Relaxed structures: Fm-3m CdF2(110) on P21/c Ca3WO6(001)

3 cells of CdF2(110) on 2 of Ca3WO6(001), with [001] along [100]; the film is strained by +2.6% and +1.9% in the plane and −2.3% along its normal. The learned potential PET-MAD placed the film on the substrate, for up to three pairs of terminations. DFT then relaxed up to 6 Å on each side of the interface, with the rest of the substrate held and the rest of the film rigid, and the same atoms of each slab alone.

The interface (30 Ca, 30 Cd, 60 F, 60 O and 10 W atoms), relaxed in r2SCAN+rVV10:
190
Lattice="5.5181 0 0 0 11.6228 0 0 0 51.2" pbc="T T F"
O 0.948 4.418 6.878
O 0.948 10.23 6.878
O 1.636 1.131 7.408
Ca 2.792 3.073 7.448
O 1.636 6.942 7.408
Ca 2.792 8.884 7.448
W 0.288 5.799 7.847
W 0.288 11.61 7.847
O 4.601 1.487 8.041
O 4.601 7.299 8.041
O 4.194 4.713 8.153
O 4.194 10.525 8.153
Ca 3.065 0.414 9.508
O 0.895 5.412 9.518
Ca 3.065 6.225 9.508
O 0.895 11.223 9.518
Ca 5.452 3.156 9.567
Ca 5.452 8.967 9.567
O 2.243 2.666 9.752
O 2.243 8.477 9.752
O 3.798 4.499 11.047
O 3.798 10.31 11.047
O 4.402 1.844 11.128
O 4.402 7.655 11.128
W 2.839 2.919 11.562
Ca 0.091 5.791 11.636
W 2.839 8.73 11.562
Ca 0.091 11.603 11.636
O 1.284 3.922 11.984
O 1.284 9.733 11.984
O 1.936 1.302 12.146
O 1.936 7.113 12.146
O 3.485 3.217 13.374
O 3.485 9.028 13.374
Ca 0.178 2.558 13.523
Ca 0.178 8.369 13.523
Ca 2.752 5.464 13.619
Ca 2.752 11.275 13.619
O 4.964 0.311 13.768
O 4.964 6.122 13.768
O 0.994 4.208 14.997
O 0.994 10.019 14.997
O 1.647 1.016 15.159
O 1.647 6.827 15.159
W 0.073 0 15.563
Ca 2.833 2.906 15.563
W 0.073 5.811 15.563
Ca 2.833 8.717 15.563
O 4.019 4.796 15.967
O 4.019 10.607 15.967
O 4.671 1.604 16.129
O 4.671 7.415 16.129
O 0.702 5.5 17.358
O 0.702 11.312 17.358
Ca 2.913 0.348 17.506
Ca 2.913 6.159 17.506
Ca 5.487 3.253 17.603
Ca 5.487 9.065 17.603
O 2.18 2.595 17.752
O 2.18 8.406 17.752
O 3.729 4.51 18.98
O 3.729 10.321 18.98
O 4.381 1.89 19.142
O 4.381 7.701 19.142
Ca 0.049 0 19.546
W 2.808 2.906 19.546
Ca 0.049 5.811 19.546
W 2.808 8.717 19.546
O 1.235 3.922 19.951
O 1.235 9.733 19.951
O 1.887 1.302 20.113
O 1.887 7.113 20.113
O 3.42 3.204 21.344
O 3.44 9.035 21.345
Ca 0.097 2.578 21.43
Ca 0.152 8.342 21.487
Ca 2.678 5.47 21.56
Ca 2.715 11.255 21.589
O 4.842 6.135 21.714
O 4.956 0.292 21.764
O 0.922 4.21 22.791
O 1.514 6.893 23.019
O 0.967 9.995 23.077
O 1.652 0.986 23.166
W 0.044 0.032 23.549
W 0.029 5.784 23.509
Ca 2.702 2.991 23.56
Ca 2.842 8.64 23.573
O 3.971 4.772 23.987
O 4.023 10.588 23.963
O 4.627 1.622 24.092
O 4.619 7.348 24.183
O 0.791 5.34 25.13
Ca 2.897 0.484 25.309
Ca 0.123 9.055 25.267
O 0.657 11.372 25.387
Ca 5.388 3.294 25.56
Ca 2.834 6.062 25.623
O 2.173 8.21 25.726
O 2.091 2.613 25.757
F 4.254 4.795 27.06
F 2.962 10.801 27.058
F 4.941 1.845 27.32
F 5.452 9.421 27.463
Cd 0.869 0.042 27.586
Cd 2.328 3.431 27.669
F 1.634 5.578 27.726
Cd 2.307 8.675 27.742
F 2.247 1.396 28.772
Cd 5.215 5.636 28.954
F 3.779 7.464 29.02
F 0.66 3.598 29.324
F 1.801 10.266 29.29
F 0.963 7.607 29.357
F 4.996 11.472 29.43
Cd 4.551 1.969 29.523
F 3.481 3.902 29.528
Cd 4.973 9.286 29.609
F 0.446 5.603 31.144
F 3.422 9.396 31.204
Cd 1.913 11.415 31.222
F 0.534 1.694 31.258
F 3.224 1.672 31.317
Cd 1.914 3.711 31.264
Cd 1.984 7.469 31.32
F 3.175 5.63 31.386
F 0.695 9.433 31.454
Cd 4.683 1.693 33.124
F 0.534 3.631 33.124
F 3.312 3.631 33.125
Cd 4.683 5.567 33.124
F 0.534 7.505 33.124
F 3.312 7.506 33.125
Cd 4.683 9.441 33.124
F 0.534 11.38 33.124
F 3.312 11.38 33.125
F 0.553 1.694 34.983
F 3.293 1.694 34.982
Cd 1.923 3.63 34.983
F 0.553 5.569 34.983
F 3.293 5.568 34.982
Cd 1.923 7.504 34.983
F 0.553 9.443 34.983
F 3.293 9.443 34.982
Cd 1.923 11.378 34.983
Cd 4.683 1.693 36.841
F 0.534 3.631 36.841
F 3.312 3.631 36.842
Cd 4.683 5.567 36.841
F 0.534 7.505 36.841
F 3.312 7.506 36.842
Cd 4.683 9.441 36.841
F 0.534 11.38 36.841
F 3.312 11.38 36.842
F 0.553 1.694 38.7
F 3.293 1.694 38.7
Cd 1.923 3.63 38.7
F 0.553 5.569 38.7
F 3.293 5.568 38.7
Cd 1.923 7.504 38.7
F 0.553 9.443 38.7
F 3.293 9.443 38.7
Cd 1.923 11.378 38.7
Cd 4.683 1.693 40.519
Cd 4.683 5.567 40.519
Cd 4.683 9.441 40.519
F 0.535 3.631 40.554
F 3.311 3.63 40.553
F 0.535 7.505 40.554
F 3.311 7.504 40.553
F 0.535 11.379 40.554
F 3.311 11.378 40.553
F 0.588 1.692 42.357
F 3.26 1.694 42.353
F 0.588 5.566 42.357
F 3.26 5.568 42.353
F 0.588 9.44 42.357
F 3.26 9.442 42.353
Cd 1.925 3.63 42.498
Cd 1.925 7.504 42.498
Cd 1.925 11.378 42.498
Cd 4.683 1.696 44.084
Cd 4.683 5.57 44.084
Cd 4.683 9.444 44.084
F 0.44 3.63 44.276
F 3.401 3.633 44.283
F 0.44 7.504 44.276
F 3.401 7.508 44.283
F 0.44 11.378 44.276
F 3.401 11.382 44.283

The strained slab of Fm-3m CdF2(110) alone (30 Cd and 60 F atoms), relaxed in r2SCAN+rVV10:
90
Lattice="5.5181 0 0 0 11.6228 0 0 0 30.24" pbc="T T F"
F 0.615 1.653 6.768
F 3.17 1.651 6.769
F 0.616 5.529 6.769
F 3.168 5.526 6.768
F 0.615 9.401 6.768
F 3.17 9.398 6.767
Cd 1.892 3.589 6.952
Cd 1.893 7.463 6.953
Cd 1.893 11.338 6.953
Cd 4.652 1.652 8.551
Cd 4.651 5.526 8.551
Cd 4.652 9.401 8.552
F 0.471 3.59 8.675
F 3.314 3.588 8.675
F 0.471 7.463 8.673
F 3.315 7.463 8.674
F 0.471 11.338 8.675
F 3.314 11.338 8.675
F 0.521 1.651 10.475
F 3.263 1.651 10.475
Cd 1.892 3.588 10.514
F 0.521 5.526 10.473
F 3.263 5.525 10.474
Cd 1.893 7.463 10.514
F 0.521 9.4 10.475
F 3.263 9.4 10.475
Cd 1.893 11.337 10.514
Cd 4.651 1.649 12.332
F 0.503 3.588 12.332
F 3.281 3.588 12.332
Cd 4.651 5.524 12.332
F 0.503 7.462 12.332
F 3.281 7.462 12.332
Cd 4.651 9.398 12.332
F 0.503 11.336 12.332
F 3.281 11.336 12.332
F 0.522 1.651 14.191
F 3.262 1.651 14.19
Cd 1.892 3.587 14.19
F 0.522 5.525 14.191
F 3.262 5.525 14.19
Cd 1.892 7.461 14.19
F 0.522 9.399 14.191
F 3.262 9.399 14.19
Cd 1.892 11.335 14.19
Cd 4.651 1.649 16.049
F 0.503 3.588 16.049
F 3.281 3.588 16.049
Cd 4.651 5.524 16.049
F 0.503 7.462 16.049
F 3.281 7.462 16.049
Cd 4.651 9.398 16.049
F 0.503 11.336 16.049
F 3.281 11.336 16.049
F 0.522 1.651 17.908
F 3.262 1.651 17.907
Cd 1.892 3.587 17.907
F 0.522 5.525 17.908
F 3.262 5.525 17.907
Cd 1.892 7.461 17.907
F 0.522 9.399 17.908
F 3.262 9.399 17.907
Cd 1.892 11.335 17.907
Cd 4.652 1.649 19.726
Cd 4.652 5.524 19.726
Cd 4.652 9.398 19.726
F 0.504 3.587 19.762
F 3.28 3.587 19.761
F 0.504 7.462 19.762
F 3.28 7.461 19.761
F 0.504 11.336 19.762
F 3.28 11.335 19.761
F 0.557 1.649 21.564
F 3.229 1.65 21.561
F 0.557 5.523 21.564
F 3.229 5.525 21.561
F 0.557 9.397 21.564
F 3.229 9.399 21.561
Cd 1.893 3.587 21.705
Cd 1.893 7.461 21.705
Cd 1.893 11.335 21.705
Cd 4.652 1.652 23.292
Cd 4.652 5.527 23.292
Cd 4.652 9.401 23.292
F 0.409 3.586 23.483
F 3.37 3.59 23.491
F 0.409 7.461 23.483
F 3.37 7.464 23.491
F 0.409 11.335 23.483
F 3.37 11.338 23.491

The interface (30 Ca, 30 Cd, 60 F, 60 O and 10 W atoms), relaxed in r2SCAN+rVV10:
190
Lattice="5.5181 0 0 0 11.6228 0 0 0 51.2" pbc="T T F"
O 0.672 5.48 6.895
O 0.672 11.291 6.895
Ca 2.68 0.311 7.236
O 2.389 2.595 7.217
Ca 2.68 6.123 7.236
O 2.389 8.407 7.217
Ca 0.253 3.37 7.26
Ca 0.253 9.181 7.26
O 3.769 4.553 8.511
O 3.769 10.365 8.511
O 4.558 1.985 8.694
O 4.558 7.796 8.694
Ca 0.073 0.022 9.023
W 2.929 2.909 9.017
Ca 0.073 5.834 9.023
W 2.929 8.72 9.017
O 1.299 3.881 9.4
O 1.299 9.692 9.4
O 2.031 1.234 9.5
O 2.031 7.046 9.5
O 3.476 3.202 10.846
O 3.476 9.013 10.846
Ca 0.183 2.562 10.971
Ca 0.183 8.374 10.971
Ca 2.757 5.456 11.07
Ca 2.757 11.267 11.07
O 4.964 0.319 11.23
O 4.964 6.131 11.23
O 0.994 4.208 12.447
O 0.994 10.019 12.447
O 1.647 1.016 12.609
O 1.647 6.827 12.609
W 0.073 0 13.014
Ca 2.833 2.906 13.014
W 0.073 5.811 13.014
Ca 2.833 8.717 13.014
O 4.019 4.796 13.418
O 4.019 10.607 13.418
O 4.671 1.604 13.58
O 4.671 7.415 13.58
O 0.702 5.5 14.809
O 0.702 11.312 14.809
Ca 2.913 0.348 14.957
Ca 2.913 6.159 14.957
Ca 5.487 3.253 15.054
Ca 5.487 9.065 15.054
O 2.18 2.595 15.202
O 2.18 8.406 15.202
O 3.729 4.51 16.431
O 3.729 10.321 16.431
O 4.381 1.89 16.593
O 4.381 7.701 16.593
Ca 0.049 0 16.997
W 2.808 2.906 16.997
Ca 0.049 5.811 16.997
W 2.808 8.717 16.997
O 1.235 3.922 17.401
O 1.235 9.733 17.401
O 1.887 1.302 17.564
O 1.887 7.113 17.564
O 3.436 3.217 18.792
O 3.436 9.028 18.792
Ca 0.129 2.558 18.941
Ca 0.129 8.369 18.941
Ca 2.703 5.464 19.037
Ca 2.703 11.275 19.037
O 4.915 0.311 19.186
O 4.915 6.122 19.186
O 0.945 4.208 20.414
O 0.945 10.019 20.414
O 1.602 0.999 20.555
O 1.591 6.833 20.578
Ca 2.806 2.876 20.905
Ca 2.784 8.713 20.925
W 0.047 0.011 21.005
W 0.015 5.813 20.992
O 3.957 4.784 21.364
O 3.999 10.569 21.444
O 4.625 1.595 21.516
O 4.584 7.424 21.515
O 0.604 5.569 22.782
O 0.657 11.345 22.823
Ca 2.85 6.121 22.917
Ca 2.94 0.271 23.018
O 2.104 2.506 23.002
Ca 5.43 3.264 23.003
Ca 5.373 9.087 22.986
O 2.074 8.482 23.143
O 3.772 4.448 24.259
O 4.24 1.822 24.425
O 4.269 7.601 24.431
O 3.865 10.166 24.499
W 2.687 2.973 24.678
W 2.756 8.661 24.824
O 1.171 3.93 24.968
Ca 5.449 5.788 25.145
Ca 0.032 0.119 25.202
O 1.912 7.01 25.406
O 1.917 1.448 25.533
O 1.423 9.788 25.504
F 3.217 3.614 26.729
F 3.388 8.542 26.944
F 0.197 5.054 27.355
F 0.377 0.282 27.513
Cd 1.99 6.452 27.475
Cd 1.944 2.035 27.606
Cd 1.854 10.105 27.66
F 3.212 0.239 27.837
F 0.656 8.195 27.804
F 3.451 6.241 29.086
F 0.591 2.463 29.279
Cd 4.827 4.37 29.291
Cd 4.716 0.44 29.422
F 3.401 2.508 29.384
Cd 4.792 8.17 29.442
F 3.304 9.872 29.463
F 0.687 6.236 29.554
F 0.519 10.194 29.56
F 3.349 0.439 31.234
F 0.626 0.548 31.245
Cd 2.034 2.419 31.238
F 3.452 4.407 31.192
F 0.68 4.258 31.26
Cd 2.046 6.232 31.281
F 3.445 8.053 31.264
F 0.706 8.205 31.306
Cd 2.011 10.118 31.279
Cd 4.796 0.442 33.106
F 0.647 2.38 33.106
F 3.426 2.38 33.107
Cd 4.796 4.316 33.106
F 0.647 6.254 33.106
F 3.426 6.254 33.107
Cd 4.796 8.19 33.106
F 0.647 10.128 33.106
F 3.426 10.129 33.107
F 0.667 0.443 34.965
F 3.406 0.443 34.965
Cd 2.037 2.379 34.965
F 0.667 4.317 34.965
F 3.406 4.317 34.965
Cd 2.037 6.253 34.965
F 0.667 8.191 34.965
F 3.406 8.191 34.965
Cd 2.037 10.127 34.965
Cd 4.796 0.442 36.823
F 0.647 2.38 36.823
F 3.426 2.38 36.824
Cd 4.796 4.316 36.823
F 0.647 6.254 36.823
F 3.426 6.254 36.824
Cd 4.796 8.19 36.823
F 0.647 10.128 36.823
F 3.426 10.129 36.824
F 0.667 0.443 38.683
F 3.406 0.443 38.682
Cd 2.037 2.379 38.682
F 0.667 4.317 38.683
F 3.406 4.317 38.682
Cd 2.037 6.253 38.682
F 0.667 8.191 38.683
F 3.406 8.191 38.682
Cd 2.037 10.127 38.682
Cd 4.796 0.442 40.501
F 0.649 2.379 40.536
F 3.425 2.378 40.536
Cd 4.796 4.316 40.501
F 0.649 6.254 40.536
F 3.425 6.253 40.536
Cd 4.796 8.19 40.501
F 0.649 10.128 40.536
F 3.425 10.127 40.536
F 0.702 0.441 42.339
F 3.374 0.443 42.336
F 0.702 4.315 42.339
F 3.374 4.317 42.336
F 0.702 8.189 42.339
F 3.374 8.191 42.336
Cd 2.038 2.379 42.48
Cd 2.038 6.253 42.48
Cd 2.038 10.127 42.48
Cd 4.796 0.444 44.066
Cd 4.796 4.319 44.066
Cd 4.796 8.193 44.066
F 0.553 2.378 44.258
F 3.514 2.382 44.266
F 0.553 6.253 44.258
F 3.514 6.256 44.266
F 0.553 10.127 44.258
F 3.514 10.13 44.266
